Relaxed structures: I4/mmm SrO2(001) on I-4 Cu2ZnSnS4(001)

5 cells of SrO2(001) on 2 of Cu2ZnSnS4(001), with [2-10] along [110]; the film is strained by −3.4% and −3.4% in the plane and +2.2% along its normal. The learned potential PET-MAD placed the film on the substrate, for up to three pairs of terminations. DFT then relaxed up to 6 Å on each side of the interface, with the rest of the substrate held and the rest of the film rigid, and the same atoms of each slab alone.

The interface (20 Cu, 60 O, 40 S, 10 Sn, 30 Sr and 10 Zn atoms), relaxed in r2SCAN+rVV10:
170
Lattice="5.3958 5.3958 0 -5.3958 5.3958 0 0 0 60.48" pbc="T T F"
Cu 2.668 2.717 7.113
Zn 0.033 10.752 7.286
S -1.291 3.991 7.673
S 1.276 6.786 7.669
S 1.306 1.464 8.069
S -1.312 9.31 8.064
Cu -0.228 2.874 9.286
Sn -2.445 5.202 9.26
Sn 2.458 5.595 9.251
Cu 0.237 7.917 9.283
S -1.304 1.371 10.657
S 1.247 4.002 10.654
S -1.238 6.794 10.66
S 1.303 9.428 10.653
Zn 2.698 2.699 11.934
Cu 5.391 5.397 11.946
Zn -2.701 2.701 11.963
Cu 0.001 5.392 11.977
S -1.393 4.125 13.254
S 4.003 4.125 13.254
S -4.003 6.666 13.254
S 1.393 6.666 13.254
Sn 0 2.698 14.646
Cu -2.698 5.396 14.646
Cu 2.698 5.396 14.646
Sn 0 8.094 14.646
S -3.968 4.091 16.038
S 1.427 4.091 16.038
S -1.427 6.701 16.038
S 3.968 6.701 16.038
Zn 0 0 17.338
Cu -2.698 2.698 17.338
Cu 2.698 2.698 17.338
Zn 0 5.396 17.338
S 1.305 1.427 18.638
S -1.305 3.968 18.638
S 1.305 6.823 18.638
S -1.305 9.364 18.638
Cu 0 2.698 20.03
Sn -2.698 5.396 20.03
Sn 2.698 5.396 20.03
Cu 0 8.094 20.03
S -1.27 1.393 21.423
S 1.27 4.003 21.423
S -1.27 6.789 21.423
S 1.27 9.399 21.423
Cu 0 0 22.723
Zn -2.698 2.698 22.723
Zn 2.698 2.698 22.723
Cu 0 5.396 22.723
S -1.393 4.125 24.022
S 4.003 4.125 24.022
S -4.003 6.666 24.022
S 1.393 6.666 24.022
Sn 0 2.698 25.415
Cu -2.698 5.396 25.415
Cu 2.698 5.396 25.415
Sn 0 8.094 25.415
S -3.968 4.091 26.807
S 1.427 4.091 26.807
S -1.427 6.701 26.807
S 3.968 6.701 26.807
Cu -2.696 2.7 28.113
Zn 0.003 5.403 28.125
Cu -2.695 8.095 28.1
Zn -0.006 10.784 28.103
S 1.251 1.479 29.375
S -1.354 4.007 29.428
S 1.353 6.801 29.436
S -1.234 9.289 29.393
Cu -0.065 2.727 30.826
Sn 2.689 5.238 30.777
Sn -2.703 5.538 30.798
Cu 0.082 8.058 30.88
S 1.359 3.837 32.236
S -4.109 4.142 32.248
S 4.243 6.539 32.153
S -1.434 7.011 32.25
Cu -0.04 5.418 32.466
Zn -2.573 2.685 32.8
O -2.122 2.289 34.75
O 1.024 1.302 34.867
O 2.113 4.557 34.936
O -1.09 5.545 34.886
O 0.035 8.79 34.884
Sr -2.181 7.751 35.429
Sr 4.305 5.571 35.584
Sr 0.015 3.442 35.72
Sr -3.298 4.572 35.654
Sr 1.023 6.65 35.789
O -2.237 2.435 36.252
O 1.069 1.295 36.374
O 2.194 4.505 36.439
O -1.132 5.586 36.403
O -0.069 8.821 36.385
O -0.042 3.427 38.272
O -3.25 4.48 38.268
O 4.297 5.623 38.266
O 1.081 6.676 38.276
O -2.174 7.737 38.265
Sr 1.071 1.272 38.994
Sr 2.15 4.497 38.995
Sr -1.104 5.596 39.013
Sr -0.032 8.832 38.992
Sr -2.173 2.35 39.084
O -0.018 3.43 39.763
O -3.255 4.51 39.763
O 4.299 5.589 39.763
O 1.061 6.668 39.763
O -2.176 7.747 39.763
O 1.06 1.272 41.652
O -2.178 2.351 41.652
O 2.139 4.509 41.652
O -1.099 5.588 41.652
O -0.02 8.826 41.652
Sr -0.019 3.431 42.405
Sr -3.256 4.51 42.405
Sr 4.298 5.589 42.405
Sr 1.06 6.668 42.405
Sr -2.177 7.748 42.405
O 1.061 1.272 43.158
O -2.176 2.351 43.158
O 2.14 4.51 43.158
O -1.097 5.589 43.158
O -0.018 8.826 43.158
O -0.02 3.43 45.046
O -3.257 4.509 45.046
O 4.297 5.588 45.046
O 1.06 6.667 45.046
O -2.178 7.747 45.046
Sr 1.06 1.273 45.799
Sr -2.177 2.352 45.799
Sr 2.139 4.51 45.799
Sr -1.098 5.589 45.799
Sr -0.019 8.827 45.799
O -0.018 3.43 46.552
O -3.255 4.51 46.552
O 4.299 5.589 46.552
O 1.061 6.668 46.552
O -2.176 7.747 46.552
O 1.06 1.272 48.441
O -2.178 2.351 48.441
O 2.139 4.509 48.441
O -1.099 5.588 48.441
O -0.02 8.826 48.441
Sr -0.021 3.432 49.182
Sr -3.259 4.511 49.182
Sr 4.295 5.59 49.182
Sr 1.058 6.669 49.182
Sr -2.18 7.748 49.182
O 1.058 1.275 49.938
O -2.179 2.355 49.938
O 2.137 4.513 49.938
O -1.1 5.592 49.938
O -0.021 8.83 49.938
O -0.02 3.423 51.844
O -3.257 4.502 51.844
O 4.297 5.581 51.844
O 1.06 6.661 51.844
O -2.178 7.74 51.844
Sr 1.06 1.266 52.559
Sr -2.178 2.345 52.559
Sr 2.139 4.503 52.559
Sr -1.098 5.583 52.559
Sr -0.019 8.82 52.559
O -0.018 3.423 53.356
O -3.256 4.502 53.356
O 4.299 5.581 53.356
O 1.061 6.661 53.356
O -2.176 7.74 53.356

The strained slab of I4/mmm SrO2(001) alone (60 O and 30 Sr atoms), relaxed in r2SCAN+rVV10:
90
Lattice="5.3958 5.3958 0 -5.3958 5.3958 0 0 0 32" pbc="T T F"
O 1.07 1.265 6.767
O -2.168 2.344 6.767
O 2.149 4.503 6.767
O -1.089 5.582 6.767
O -0.009 8.819 6.767
Sr -0.01 3.423 7.565
Sr -3.247 4.502 7.565
Sr 4.307 5.582 7.565
Sr 1.07 6.661 7.566
Sr -2.168 7.74 7.565
O 1.069 1.265 8.273
O -2.168 2.344 8.274
O 2.149 4.502 8.274
O -1.089 5.581 8.274
O -0.01 8.819 8.273
O -0.01 3.427 10.169
O -3.247 4.506 10.168
O 4.307 5.585 10.169
O 1.069 6.664 10.168
O -2.168 7.743 10.168
Sr 1.069 1.268 10.909
Sr -2.168 2.347 10.91
Sr 2.149 4.506 10.91
Sr -1.089 5.585 10.91
Sr -0.01 8.822 10.909
O -0.009 3.426 11.661
O -3.247 4.505 11.661
O 4.307 5.585 11.661
O 1.07 6.664 11.661
O -2.168 7.743 11.661
O 1.068 1.267 13.55
O -2.169 2.347 13.55
O 2.147 4.505 13.55
O -1.09 5.584 13.55
O -0.011 8.822 13.55
Sr -0.01 3.427 14.303
Sr -3.248 4.506 14.303
Sr 4.306 5.585 14.303
Sr 1.069 6.664 14.303
Sr -2.169 7.743 14.303
O 1.07 1.268 15.056
O -2.168 2.347 15.056
O 2.149 4.505 15.056
O -1.089 5.585 15.056
O -0.009 8.822 15.056
O -0.011 3.426 16.945
O -3.248 4.505 16.945
O 4.306 5.584 16.945
O 1.068 6.663 16.945
O -2.169 7.742 16.945
Sr 1.069 1.268 17.698
Sr -2.169 2.348 17.698
Sr 2.148 4.506 17.698
Sr -1.089 5.585 17.698
Sr -0.01 8.823 17.698
O -0.009 3.426 18.451
O -3.247 4.505 18.451
O 4.307 5.585 18.451
O 1.07 6.664 18.451
O -2.168 7.743 18.451
O 1.068 1.267 20.34
O -2.169 2.347 20.34
O 2.147 4.505 20.34
O -1.09 5.584 20.34
O -0.011 8.822 20.34
Sr -0.013 3.427 21.081
Sr -3.25 4.507 21.081
Sr 4.304 5.586 21.081
Sr 1.066 6.665 21.081
Sr -2.171 7.744 21.081
O 1.067 1.271 21.837
O -2.171 2.35 21.837
O 2.146 4.509 21.837
O -1.092 5.588 21.837
O -0.012 8.825 21.837
O -0.011 3.419 23.743
O -3.249 4.498 23.743
O 4.306 5.577 23.743
O 1.068 6.657 23.743
O -2.169 7.736 23.743
Sr 1.068 1.262 24.458
Sr -2.169 2.341 24.458
Sr 2.148 4.499 24.458
Sr -1.09 5.578 24.458
Sr -0.011 8.816 24.458
O -0.009 3.419 25.255
O -3.247 4.498 25.255
O 4.307 5.577 25.255
O 1.07 6.657 25.255
O -2.168 7.736 25.255

The interface (20 Cu, 60 O, 40 S, 10 Sn, 30 Sr and 10 Zn atoms), relaxed in r2SCAN+rVV10:
170
Lattice="5.3958 5.3958 0 -5.3958 5.3958 0 0 0 60.48" pbc="T T F"
Sn -2.011 4.812 6.811
Cu -0.123 2.827 7.73
S 1.45 4.235 7.929
S 3.944 6.588 7.93
S -4.053 4.078 8.031
S -1.204 6.821 8.012
Zn 2.673 2.724 9.101
Cu 0.039 0.102 9.202
Zn 2.616 7.963 9.186
Cu -0.026 5.345 9.263
S 4.023 4.155 10.546
S -1.45 4.073 10.617
S 1.371 6.588 10.636
S -3.949 6.685 10.601
Sn 0.007 2.693 11.943
Sn -0.009 8.102 11.927
Cu -2.689 5.389 11.985
Cu 2.738 5.356 11.979
S -3.968 4.091 13.377
S 1.427 4.091 13.377
S -1.427 6.701 13.377
S 3.968 6.701 13.377
Zn 0 0 14.677
Cu -2.698 2.698 14.677
Cu 2.698 2.698 14.677
Zn 0 5.396 14.677
S 1.305 1.427 15.977
S -1.305 3.968 15.977
S 1.305 6.823 15.977
S -1.305 9.364 15.977
Cu 0 2.698 17.369
Sn -2.698 5.396 17.369
Sn 2.698 5.396 17.369
Cu 0 8.094 17.369
S -1.27 1.393 18.762
S 1.27 4.003 18.762
S -1.27 6.789 18.762
S 1.27 9.399 18.762
Cu 0 0 20.061
Zn -2.698 2.698 20.061
Zn 2.698 2.698 20.061
Cu 0 5.396 20.061
S -1.393 4.125 21.361
S 4.003 4.125 21.361
S -4.003 6.666 21.361
S 1.393 6.666 21.361
Sn 0 2.698 22.754
Cu -2.698 5.396 22.754
Cu 2.698 5.396 22.754
Sn 0 8.094 22.754
S -3.968 4.091 24.146
S 1.427 4.091 24.146
S -1.427 6.701 24.146
S 3.968 6.701 24.146
Zn 0 0 25.446
Cu -2.698 2.698 25.446
Cu 2.698 2.698 25.446
Zn 0 5.396 25.446
S 1.305 1.427 26.746
S -1.305 3.968 26.746
S 1.305 6.823 26.746
S -1.305 9.364 26.746
Cu -0.006 2.701 28.035
Sn 2.688 5.392 28.131
Cu -0.007 8.086 28.149
Sn -2.701 5.385 28.236
S -1.245 1.45 29.423
S 1.2 3.988 29.424
S -1.212 6.821 29.619
S 1.246 9.302 29.621
Cu 5.217 5.337 30.739
Zn 2.671 2.797 30.786
Cu 0.097 5.382 30.908
Zn 2.73 7.943 30.938
S 1.231 1.289 31.918
S -1.48 4.157 32.148
S 3.508 4.595 32.075
S 1.949 6.089 32.167
Cu -2.648 5.721 33.168
Sn 0.609 3.321 33.438
O -3.039 6.63 34.643
O -0.722 2.25 35.014
O 3.655 4.368 35.336
O 0.353 5.381 35.328
O 1.502 8.733 35.256
Sr 2.546 6.536 35.81
Sr -4.909 5.495 36.036
Sr -0.705 7.615 36.066
Sr -1.797 4.443 36.224
Sr 1.628 3.3 36.398
O -0.639 2.272 36.517
O 3.731 4.49 36.837
O 0.446 5.501 36.825
O 1.469 8.649 36.762
O -2.781 6.543 36.913
O -1.7 4.334 38.742
O -4.999 5.494 38.734
O 2.598 6.56 38.731
O -0.648 7.65 38.736
O 1.45 3.324 38.758
Sr -2.809 6.54 39.409
Sr 3.663 4.4 39.477
Sr 0.423 5.498 39.488
Sr 1.497 8.711 39.45
Sr -0.668 2.215 39.593
O 1.501 3.314 40.233
O -1.736 4.393 40.233
O -4.974 5.473 40.233
O 2.58 6.552 40.233
O -0.657 7.631 40.233
O -0.659 2.235 42.121
O 3.658 4.393 42.121
O 0.42 5.472 42.121
O -2.817 6.551 42.121
O 1.5 8.709 42.121
Sr 1.5 3.315 42.874
Sr -1.737 4.394 42.874
Sr -4.975 5.473 42.874
Sr 2.579 6.552 42.874
Sr -0.658 7.631 42.874
O -0.657 2.235 43.627
O 3.66 4.393 43.627
O 0.422 5.473 43.627
O -2.815 6.552 43.627
O 1.501 8.71 43.627
O 1.5 3.314 45.516
O -1.738 4.393 45.516
O -4.975 5.472 45.516
O 2.579 6.551 45.516
O -0.659 7.63 45.516
Sr -0.658 2.236 46.269
Sr 3.659 4.394 46.269
Sr 0.421 5.473 46.269
Sr -2.816 6.552 46.269
Sr 1.5 8.71 46.269
O 1.501 3.314 47.022
O -1.736 4.393 47.022
O -4.974 5.473 47.022
O 2.58 6.552 47.022
O -0.657 7.631 47.022
O -0.659 2.235 48.911
O 3.658 4.393 48.911
O 0.42 5.472 48.911
O -2.817 6.551 48.911
O 1.5 8.709 48.911
Sr 1.498 3.315 49.652
Sr -1.74 4.394 49.652
Sr -4.977 5.474 49.652
Sr 2.577 6.553 49.652
Sr -0.661 7.632 49.652
O -0.66 2.238 50.408
O 3.656 4.397 50.408
O 0.419 5.476 50.408
O -2.818 6.555 50.408
O 1.498 8.713 50.408
O 1.5 3.307 52.314
O -1.738 4.386 52.314
O -4.975 5.465 52.314
O 2.579 6.544 52.314
O -0.659 7.624 52.314
Sr -0.658 2.229 53.029
Sr 3.658 4.387 53.029
Sr 0.421 5.466 53.029
Sr -2.817 6.546 53.029
Sr 1.5 8.704 53.029
O 1.501 3.307 53.826
O -1.736 4.386 53.826
O -4.974 5.465 53.826
O 2.58 6.544 53.826
O -0.657 7.624 53.826
